Relaxed point defects in BiIn3S4 (Cc)

Each is one defect in a periodic cell, named by the atoms that it adds and removes. Nearby atoms may have rearranged, and its site needn't be the most stable one. Unless it was free, the lattice is the bulk crystal's, which may come from another functional.

Cr in place of one In atom (Bi6CrIn17S24, charge +1, atomic moments summing to 3.3 μB), loosely relaxed in r2SCAN+rVV10:
48
Lattice="4.866 -3.5739 8.4573 -1.8342 7.1478 8.5003 -8.5344 -3.5739 8.5433" pbc="T T T"
Bi -0.95 -0.633 4.346
S -2.029 -2.206 6.174
In 2.522 -2.732 6.562
In -4.134 0.791 6.6
In -1.141 2.851 6.928
S 1.15 -0.671 7.107
Bi -1.969 0.409 8.51
S -3.536 4.964 9.144
In -5.096 2.941 9.537
S 0.346 -2.903 9.607
In 1.74 -0.616 9.621
S -6.33 0.699 9.577
S -3.493 -1.608 9.758
In -4.968 -3.813 9.874
S 3.906 -1.669 10.426
S -3.073 1.693 10.509
In 1.84 -4.455 10.832
In -1.835 4.299 11.068
In -1.573 -3.105 11.231
Cr -4.699 -0.143 11.19
S 0.292 0.751 11.216
S -6.107 -2.154 11.505
Bi -2.485 -0.903 12.862
S -4.875 1.597 13.181
S -4.767 -5.047 13.267
S 2.178 -1.595 13.342
S -0.701 -4.384 13.727
In 0.854 0.594 13.71
S -0.675 2.816 13.651
In -6.001 4.022 13.731
In -5.993 -2.848 13.964
S -7.551 -0.74 14.093
S 2.901 1.714 14.662
S -3.752 -1.978 14.84
In -2.887 2.511 14.854
In -2.917 -4.467 15.02
In -6.112 0.826 15.327
S -0.638 -0.637 15.361
S -7.208 3.07 15.748
Bi -3.733 -6.635 16.899
Bi -3.737 0.502 16.911
S -5.442 -1.988 17.649
S -8.202 0.953 18.266
S -4.678 2.014 18.888
In -3.624 -2.862 19.354
In -6.759 -0.732 19.416
S -1.565 0.721 19.72
Bi -4.482 -0.7 21.201

Cr in place of one In atom (Bi6CrIn17S24, charge -1), loosely relaxed in r2SCAN+rVV10:
48
Lattice="4.866 -3.5739 8.4573 -1.8342 7.1478 8.5003 -8.5344 -3.5739 8.5433" pbc="T T T"
Bi -0.906 -0.524 4.298
S -1.941 -2.019 6.218
In 2.607 -2.717 6.614
In -4.11 0.83 6.592
In -1.053 2.852 6.924
S 1.23 -0.644 7.086
Bi -1.952 0.402 8.449
S -3.525 5.032 9.182
S -3.768 -1.796 9.35
In 1.761 -0.646 9.637
In -5.06 2.97 9.562
S 0.195 4.257 9.59
S 0.289 -2.872 9.678
In -5.145 -4.014 9.839
S -6.304 0.731 9.797
S -3.13 1.564 10.429
S 3.941 -1.69 10.478
Cr -4.652 -0.531 10.793
In 1.827 -4.422 10.852
In -1.873 4.239 11.108
S 0.291 0.691 11.258
In -1.671 -3.104 11.396
S -6.111 -2.051 11.457
Bi -2.725 -0.674 12.672
S -4.654 -5.094 13.317
S 2.216 -1.585 13.337
S -4.567 1.836 13.327
S -0.692 -4.35 13.775
In 0.806 0.601 13.768
S -0.649 2.843 13.769
In -5.866 4.071 13.789
In -5.903 -2.829 13.895
S -7.49 -0.704 14.059
S 2.892 1.688 14.682
S -3.724 -1.935 14.811
In -2.889 -4.359 15.143
In -2.81 2.662 15.118
In -5.98 0.871 15.23
S -0.606 -0.65 15.446
S -7.282 2.989 15.507
Bi -3.643 -6.622 16.957
Bi -3.716 0.488 17
S -5.384 -2.047 17.695
S -4.663 1.877 19.018
In -6.801 -0.82 19.391
In -3.625 -2.85 19.56
S -1.514 0.75 19.798
Bi -4.588 -0.533 21.216

Cr in place of one In atom (Bi6CrIn17S24, atomic moments summing to 2.6 μB), relaxed in r2SCAN+rVV10:
48
Lattice="4.866 -3.5739 8.4573 -1.8342 7.1478 8.5003 -8.5344 -3.5739 8.5433" pbc="T T T"
Bi -1.08 -0.339 4.52
S -2.009 -2.184 6.201
In 2.539 -2.744 6.602
In -4.239 0.866 6.67
In -1.215 2.879 6.819
S 1.203 -0.649 7.067
Bi -1.967 0.393 8.402
S -3.586 -1.785 9.35
S 0.424 -2.926 9.535
S -3.302 4.882 9.518
In 1.754 -0.625 9.614
S -6.387 0.671 9.604
In -4.989 2.893 9.736
In -4.936 -3.965 9.753
S 3.902 -1.689 10.506
S -3.096 1.411 10.496
In 1.835 -4.448 10.927
Cr -4.662 -0.43 10.935
In -1.705 -2.909 10.954
S 0.287 0.8 11.128
S -6.083 -2.356 11.408
In -1.495 4.781 11.385
Bi -2.56 -0.805 12.749
S -4.837 1.715 13.182
S -4.694 -5.13 13.315
S 1.972 -1.516 13.307
S -0.736 2.92 13.58
In 0.612 0.605 13.683
S -0.725 -4.355 13.813
In -6.016 4.089 13.81
In -5.915 -2.886 13.902
S -7.55 -0.779 14.012
S 2.732 1.715 14.656
S -3.719 -1.974 14.792
In -2.927 2.522 14.828
In -2.904 -4.435 15.118
In -6.052 0.774 15.228
S -0.588 -0.535 15.655
S -7.291 2.95 15.673
Bi -3.692 0.487 16.89
Bi -3.725 -6.625 16.977
S -5.368 -2.037 17.654
S -8.161 0.915 18.263
S -4.622 1.981 18.887
In -6.7 -0.778 19.385
In -3.605 -2.875 19.454
S -1.572 0.73 19.767
Bi -4.535 -0.684 21.261

Cr in place of one In atom (Bi6CrIn17S24, charge +2, atomic moments summing to 2.6 μB), loosely relaxed in r2SCAN+rVV10:
48
Lattice="4.866 -3.5739 8.4573 -1.8342 7.1478 8.5003 -8.5344 -3.5739 8.5433" pbc="T T T"
Bi -0.858 -0.639 4.271
S -1.863 -2.239 6.173
In 2.737 -2.701 6.445
In -0.956 2.679 6.597
In -3.962 0.786 6.72
S 1.076 -0.809 7.025
Bi -1.745 0.518 8.552
S 0.247 4.285 9.438
S 0.177 -2.981 9.532
In 1.572 -0.755 9.532
S -6.453 0.66 9.638
In -5.021 2.896 9.647
S 3.782 -1.659 10.347
S -2.719 2.066 10.451
S -3.719 -1.169 10.647
In 1.594 2.705 10.821
In -1.885 4.512 10.773
In 1.767 -4.425 10.862
S -6.544 -2.769 10.949
S 0.313 0.57 11.354
Cr -5.791 -0.622 11.514
In -1.789 -3.065 11.566
Bi -2.646 0.109 12.589
S -4.965 1.347 12.793
S -4.617 -4.735 13.326
S 2.178 -1.645 13.311
S -7.283 -0.887 13.738
In -5.901 4.186 13.845
S -0.573 -4.371 13.937
In 0.911 0.576 13.919
S -0.599 2.741 13.864
In -5.8 -2.801 14.526
S 3.106 1.572 14.627
S -3.511 -1.731 14.662
In -5.88 0.788 15.085
In -2.79 -4.237 15.218
S -0.533 -0.756 15.534
S -7.154 2.9 15.565
In -2.343 2.89 15.766
Bi -3.65 0.422 16.841
Bi -3.638 -6.564 16.897
S -5.709 -2.04 17.391
S 1.16 1.557 17.496
In -6.908 2.873 18.226
S -4.705 1.943 18.821
In -3.896 -2.759 19.101
S -1.519 0.644 19.837
Bi -4.582 -0.63 21.068

Cr in place of one In atom (Bi6CrIn17S24, charge +5), loosely relaxed in r2SCAN+rVV10:
48
Lattice="4.866 -3.5739 8.4573 -1.8342 7.1478 8.5003 -8.5344 -3.5739 8.5433" pbc="T T T"
Bi -1.12 -0.069 4.187
S -1.978 -1.853 6.115
In 2.51 -2.558 6.462
In -4.129 0.84 6.667
In -0.916 2.837 6.916
S 0.991 -0.704 7.291
Bi -1.819 0.361 8.399
S -3.933 -1.609 8.988
In -4.757 3.144 9.642
S 0.377 4.099 9.595
S 0.192 -2.924 9.656
In 1.649 -0.746 9.751
S -6.345 0.601 9.757
S -3.052 5.086 9.86
S 3.889 -1.765 10.382
Cr -5.208 -1.087 10.444
S -2.942 1.611 10.428
In 1.596 -4.434 10.976
S -6.31 -2.734 11.062
In -1.513 3.543 11.147
In -1.701 -3.005 11.37
S 0.323 0.711 11.376
Bi -3.168 -0.648 12.415
S -4.99 -4.583 13.293
S -4.616 2.022 13.295
S 2.348 -1.595 13.44
S -0.68 -4.235 13.643
S -0.797 2.996 13.601
In 0.743 0.766 13.848
In -5.903 4.201 13.775
S -7.356 -0.744 13.997
In -5.933 -2.655 14.797
S -3.579 -1.76 14.801
S 2.914 1.605 14.784
In -2.929 -4.293 14.937
In -2.93 2.844 15.103
In -5.902 0.939 15.173
S -0.489 -0.534 15.616
S -7.302 3.033 15.64
Bi -3.687 -6.622 16.756
Bi -3.637 0.589 16.956
S -5.368 -2.15 17.613
In -6.877 2.776 18.13
S -4.699 1.998 18.972
In -3.703 -2.987 19.445
In -6.567 -0.896 19.433
S -1.591 0.607 19.668
Bi -4.393 -0.785 21.321

Cr in place of one In atom (Bi6CrIn17S24, charge +4, atomic moments summing to 1.3 μB), loosely relaxed in r2SCAN+rVV10:
48
Lattice="4.866 -3.5739 8.4573 -1.8342 7.1478 8.5003 -8.5344 -3.5739 8.5433" pbc="T T T"
Bi -0.853 -0.656 4.318
S -1.897 -2.227 6.196
In -0.977 2.641 6.569
In -3.984 0.783 6.671
S 1.078 -0.903 7.191
Bi -1.755 0.449 8.492
S 0.259 4.217 9.379
In -4.998 2.961 9.603
S 0.085 -2.978 9.71
In 1.568 -0.775 9.668
S -6.363 0.607 9.652
S 3.805 -1.662 10.416
S -2.688 2.114 10.36
S -6.493 -2.765 10.743
S -3.552 -1.195 10.68
In -1.847 4.578 10.733
In 1.785 -4.446 10.895
In 1.616 2.725 10.853
Cr -5.679 -0.709 11.444
S 0.28 0.602 11.369
In -1.866 -3.259 11.476
Bi -2.623 0.403 12.485
S -5.067 1.28 12.688
S 2.157 -1.655 13.27
S -4.666 -4.665 13.443
S -0.666 -4.291 13.808
S -7.301 -0.963 13.757
In -5.937 4.26 13.809
In 0.919 0.562 13.931
S -0.622 2.715 13.944
S -3.528 -1.671 14.625
S 3.096 1.543 14.662
In -5.836 -2.762 14.782
In 0.861 4.443 14.882
In -5.942 0.795 15.033
In -2.756 -4.042 15.275
S -0.542 -0.76 15.538
S -7.193 2.929 15.495
In -2.404 2.874 15.846
Bi -3.673 0.295 16.743
Bi -3.481 -6.38 16.968
S -5.645 -2.073 17.456
S 1.166 1.628 17.482
In -6.885 2.775 18.084
S -4.741 1.866 18.821
In -3.816 -2.781 19.174
S -1.535 0.641 19.809
Bi -4.587 -0.685 21.111
